Relaxed point defects in Mg4In2N (I41/amd)

Each is one defect in a periodic cell, named by the atoms that it adds and removes. Nearby atoms may have rearranged, and its site needn't be the most stable one. Unless it was free, the lattice is the bulk crystal's, which may come from another functional.

One N vacancy (In20Mg40N9), relaxed in r2SCAN:
69
Lattice="8.786 -4.393 0 -4.393 -8.786 0 10.9825 -19.7685 -13.1699" pbc="T T T"
In 13.198 -27.483 -12.156
In 8.766 -27.432 -12.152
In 8.76 -23.098 -12.152
In 13.177 -23.063 -12.203
In 17.589 -23.032 -12.152
Mg 6.589 -25.257 -12.069
Mg 11.002 -25.268 -12.019
Mg 15.377 -25.229 -12.021
Mg 10.981 -20.894 -12.02
Mg 15.357 -20.856 -12.018
N 11.008 -25.257 -9.885
Mg 8.872 -25.25 -9.854
Mg 11.003 -23.065 -9.949
Mg 6.579 -22.973 -9.94
N 10.987 -20.895 -9.89
N 15.353 -20.871 -9.883
N 6.586 -20.837 -9.892
Mg 10.994 -18.76 -9.935
Mg 6.566 -18.668 -9.949
Mg 15.378 -18.671 -9.948
Mg 13.18 -25.238 -9.846
Mg 8.786 -20.87 -9.846
Mg 13.179 -20.89 -9.844
Mg 8.701 -16.484 -9.848
Mg 10.976 -20.89 -7.761
Mg 6.594 -20.846 -7.764
Mg 6.558 -16.472 -7.758
Mg 6.62 -12.083 -7.76
Mg 10.985 -16.472 -7.702
In 8.751 -23.083 -7.611
In 4.395 -18.669 -7.566
In 8.82 -18.654 -7.602
In 13.143 -18.652 -7.607
In 8.82 -14.299 -7.608
In 6.601 -18.673 -5.596
In 2.201 -14.282 -5.565
In 6.587 -14.277 -5.617
In 10.982 -14.266 -5.57
In 6.576 -9.881 -5.598
Mg 8.787 -20.867 -5.402
Mg 4.388 -16.471 -5.403
Mg 8.778 -16.474 -5.396
Mg 4.401 -12.075 -5.396
Mg 8.787 -12.086 -5.408
N 4.392 -16.48 -3.283
Mg 6.583 -16.474 -3.323
N -0.014 -12.077 -3.28
Mg 2.196 -12.076 -3.324
N 4.396 -12.088 -3.284
Mg 6.59 -12.081 -3.327
N 8.786 -12.078 -3.29
Mg 2.201 -7.689 -3.327
N 4.395 -7.682 -3.281
Mg 6.584 -7.685 -3.326
Mg -0.005 -14.273 -3.223
Mg 4.386 -14.28 -3.225
Mg 8.794 -14.273 -3.226
Mg 4.394 -9.884 -3.222
Mg 8.783 -9.888 -3.227
Mg 0.007 -12.077 -1.158
Mg 4.394 -12.088 -1.167
Mg 0.003 -7.689 -1.16
Mg 4.391 -7.681 -1.164
Mg 8.772 -7.693 -1.158
In -2.192 -9.871 -0.983
In 2.192 -9.886 -1.008
In 6.6 -9.884 -1.005
In 2.192 -5.499 -0.982
In 6.592 -5.489 -0.965
